Relaxed structures: Fd-3m NdMg2(100) on Pa-3 ZnSe2(100)

1 cell of NdMg2(100) on 1 of ZnSe2(100), with [01-1] along [010]; the film is strained by +2.6% and +2.6% in the plane and −1.7% along its normal. The learned potential PET-MAD placed the film on the substrate, for up to three pairs of terminations. DFT then relaxed up to 6 Å on each side of the interface, with the rest of the substrate held and the rest of the film rigid, and the same atoms of each slab alone.

The interface (12 Mg, 6 Nd, 32 Se and 16 Zn atoms), relaxed in r2SCAN+rVV10:
66
Lattice="6.2798 0 0 0 6.2798 0 0 0 50.4" pbc="T T F"
Se 5.584 0.822 6.626
Se 3.84 3.956 6.622
Zn 3.36 0.041 7.587
Zn 6.068 3.19 7.593
Se 2.442 2.524 7.912
Se 0.701 5.669 7.914
Se 5.577 2.444 9.903
Se 3.848 5.583 9.903
Zn 3.076 3.109 10.419
Zn 0.075 6.248 10.422
Se 2.453 0.691 11.204
Se 0.694 3.829 11.206
Se 5.596 0.683 12.959
Se 3.823 3.823 12.959
Zn 3.14 0 13.642
Zn 0 3.14 13.642
Se 2.457 2.457 14.326
Se 0.683 5.596 14.326
Se 5.596 2.457 16.099
Se 3.823 5.596 16.099
Zn 0 0 16.782
Zn 3.14 3.14 16.782
Se 2.457 0.683 17.466
Se 0.683 3.823 17.466
Se 5.596 0.683 19.239
Se 3.823 3.823 19.239
Zn 3.14 0 19.922
Zn 0 3.14 19.922
Se 2.457 2.457 20.605
Se 0.683 5.596 20.605
Se 5.596 2.457 22.379
Se 3.823 5.596 22.379
Zn 0 0 23.062
Zn 3.14 3.14 23.062
Se 2.457 0.683 23.745
Se 0.683 3.823 23.745
Se 5.578 0.704 25.494
Se 3.822 3.854 25.511
Zn 6.238 3.165 26.189
Zn 3.179 0.018 26.27
Se 2.466 2.482 26.888
Se 0.666 5.618 26.863
Se 5.9 2.577 28.705
Se 3.485 5.764 28.824
Zn 5.813 0.158 28.907
Zn 3.574 3.336 28.934
Mg 5.707 3.103 31.163
Se 0.341 5.797 31.166
Se 2.975 2.814 31.342
Nd 3.457 5.988 31.829
Mg 0.523 1.261 33.3
Mg 0.659 4.316 33.468
Nd 3.851 2.816 34.251
Mg 2.251 5.994 35.285
Mg 5.291 5.954 35.363
Nd 0.681 2.783 36.485
Mg 3.765 1.247 37.49
Mg 3.765 4.387 37.493
Nd 0.634 5.953 38.574
Mg 5.337 2.817 39.629
Mg 2.181 2.82 39.65
Nd 3.77 5.955 40.762
Mg 0.593 1.237 41.845
Mg 0.591 4.392 41.846
Nd 3.768 2.821 42.69
Mg 4.913 5.959 43.725

The strained slab of Fd-3m NdMg2(100) alone (12 Mg and 6 Nd atoms), relaxed in r2SCAN+rVV10:
18
Lattice="6.2798 0 0 0 6.2798 0 0 0 25.6" pbc="T T F"
Mg 4.879 2.811 6.625
Nd 3.788 5.952 7.71
Mg 0.634 1.259 8.48
Mg 0.632 4.368 8.481
Nd 3.79 2.816 9.605
Mg 2.195 5.955 10.679
Mg 5.363 5.956 10.693
Nd 0.654 2.815 11.746
Mg 3.777 1.247 12.792
Mg 3.777 4.387 12.795
Nd 0.646 5.953 13.876
Mg 5.349 2.817 14.931
Mg 2.194 2.82 14.952
Nd 3.783 5.954 16.064
Mg 0.606 1.236 17.147
Mg 0.603 4.392 17.148
Nd 3.78 2.821 17.992
Mg 4.926 5.959 19.027

The interface (12 Mg, 6 Nd, 32 Se and 16 Zn atoms), relaxed in r2SCAN+rVV10:
66
Lattice="6.2798 0 0 0 6.2798 0 0 0 50.4" pbc="T T F"
Se 5.584 0.822 6.684
Se 3.84 3.956 6.681
Zn 3.36 0.041 7.646
Zn 6.068 3.19 7.652
Se 2.442 2.524 7.97
Se 0.701 5.669 7.973
Se 5.577 2.444 9.961
Se 3.848 5.583 9.961
Zn 3.076 3.109 10.478
Zn 0.075 6.248 10.48
Se 2.453 0.691 11.262
Se 0.694 3.829 11.264
Se 5.596 0.683 13.018
Se 3.823 3.823 13.018
Zn 3.14 0 13.701
Zn 0 3.14 13.701
Se 2.457 2.457 14.384
Se 0.683 5.596 14.384
Se 5.596 2.457 16.157
Se 3.823 5.596 16.157
Zn 0 0 16.841
Zn 3.14 3.14 16.841
Se 2.457 0.683 17.524
Se 0.683 3.823 17.524
Se 5.596 0.683 19.297
Se 3.823 3.823 19.297
Zn 3.14 0 19.981
Zn 0 3.14 19.981
Se 2.457 2.457 20.664
Se 0.683 5.596 20.664
Se 5.596 2.457 22.437
Se 3.823 5.596 22.437
Zn 0 0 23.121
Zn 3.14 3.14 23.121
Se 2.457 0.683 23.804
Se 0.683 3.823 23.804
Se 5.548 0.705 25.541
Se 3.811 3.847 25.574
Zn 6.255 3.151 26.206
Zn 3.191 6.262 26.447
Se 0.623 5.62 26.917
Se 2.481 2.489 26.977
Se 5.893 2.601 28.771
Zn 5.649 0.167 28.873
Se 3.363 5.818 28.921
Zn 3.605 3.449 29.014
Se 0.213 5.732 31.13
Se 3.143 2.705 31.421
Nd 0.149 2.62 31.553
Mg 1.882 5.736 33.092
Mg 4.866 5.749 33.134
Nd 3.337 2.625 34.25
Mg 0.202 1.076 35.188
Mg 0.198 4.15 35.181
Nd 3.332 5.76 36.147
Mg 1.762 2.619 37.361
Mg 4.902 2.619 37.364
Nd 0.193 5.76 38.428
Mg 3.336 1.049 39.503
Mg 3.334 4.188 39.505
Nd 0.191 2.619 40.694
Mg 1.783 5.76 41.648
Mg 4.882 5.758 41.647
Nd 3.337 2.618 42.647
Mg 0.194 1.07 43.668
Mg 0.195 4.172 43.665

The strained slab of Fd-3m NdMg2(100) alone (12 Mg and 6 Nd atoms), relaxed in r2SCAN+rVV10:
18
Lattice="6.2798 0 0 0 6.2798 0 0 0 25.6" pbc="T T F"
Nd 0.194 2.596 7.21
Mg 1.805 5.736 7.903
Mg 4.863 5.736 7.903
Nd 3.335 2.596 9.044
Mg 0.195 1.023 10.076
Mg 0.195 4.168 10.076
Nd 3.335 5.736 11.075
Mg 1.766 2.596 12.181
Mg 4.906 2.596 12.184
Nd 0.197 5.737 13.249
Mg 3.34 1.026 14.324
Mg 3.338 4.165 14.325
Nd 0.195 2.596 15.514
Mg 1.787 5.737 16.468
Mg 4.886 5.735 16.467
Nd 3.341 2.595 17.467
Mg 0.198 1.047 18.489
Mg 0.199 4.149 18.485

The interface (12 Mg, 6 Nd, 32 Se and 16 Zn atoms), relaxed in r2SCAN+rVV10:
66
Lattice="6.2798 0 0 0 6.2798 0 0 0 50.4" pbc="T T F"
Se 5.584 0.822 6.967
Se 3.84 3.956 6.964
Zn 3.36 0.041 7.929
Zn 6.068 3.19 7.935
Se 2.442 2.524 8.254
Se 0.701 5.669 8.256
Se 5.577 2.444 10.244
Se 3.848 5.583 10.245
Zn 3.076 3.109 10.761
Zn 0.075 6.248 10.764
Se 2.453 0.691 11.546
Se 0.694 3.829 11.547
Se 5.596 0.683 13.301
Se 3.823 3.823 13.301
Zn 3.14 0 13.984
Zn 0 3.14 13.984
Se 2.457 2.457 14.667
Se 0.683 5.596 14.667
Se 5.596 2.457 16.441
Se 3.823 5.596 16.441
Zn 0 0 17.124
Zn 3.14 3.14 17.124
Se 2.457 0.683 17.807
Se 0.683 3.823 17.807
Se 5.596 0.683 19.581
Se 3.823 3.823 19.581
Zn 3.14 0 20.264
Zn 0 3.14 20.264
Se 2.457 2.457 20.947
Se 0.683 5.596 20.947
Se 5.596 2.457 22.721
Se 3.823 5.596 22.721
Zn 0 0 23.404
Zn 3.14 3.14 23.404
Se 2.457 0.683 24.087
Se 0.683 3.823 24.087
Se 3.836 3.84 25.835
Se 5.587 0.707 25.855
Zn 3.181 0.009 26.569
Zn 6.232 3.16 26.604
Se 2.464 2.464 27.19
Se 0.667 5.614 27.225
Se 3.5 5.702 29.088
Se 5.943 2.597 29.158
Zn 3.588 3.276 29.214
Zn 5.83 0.178 29.266
Se 2.912 2.561 31.496
Mg 3.684 0.024 31.592
Mg 5.479 3.24 31.677
Se 0.051 5.864 31.668
Nd 1.737 4.355 33.507
Mg 0.014 1.36 34.076
Mg 3.228 1.233 34.281
Nd 4.812 4.486 35.078
Mg 1.544 6.018 36.338
Mg 1.635 2.796 36.359
Nd 4.748 1.269 37.33
Mg 0.039 4.408 38.392
Mg 3.177 4.408 38.39
Nd 1.608 1.269 39.49
Mg 4.751 2.837 40.537
Mg 4.75 5.977 40.532
Nd 1.611 4.405 41.682
Mg 0.052 1.263 42.72
Mg 3.165 1.263 42.715
Nd 4.747 4.405 43.472

The strained slab of Fd-3m NdMg2(100) alone (12 Mg and 6 Nd atoms), relaxed in r2SCAN+rVV10:
18
Lattice="6.2798 0 0 0 6.2798 0 0 0 25.6" pbc="T T F"
Mg 4.709 2.848 7.159
Mg 4.709 5.9 7.159
Nd 1.569 4.373 8.236
Mg 0.017 1.234 9.159
Mg 3.12 1.233 9.158
Nd 4.707 4.374 10.142
Mg 1.568 2.799 11.294
Mg 1.568 5.947 11.294
Nd 4.708 1.233 12.343
Mg 3.137 4.372 13.404
Mg 6.278 4.373 13.405
Nd 1.567 1.233 14.504
Mg 4.71 5.942 15.546
Mg 4.71 2.802 15.551
Nd 1.57 4.37 16.696
Mg 0.012 1.227 17.733
Mg 3.125 1.227 17.728
Nd 4.707 4.37 18.486
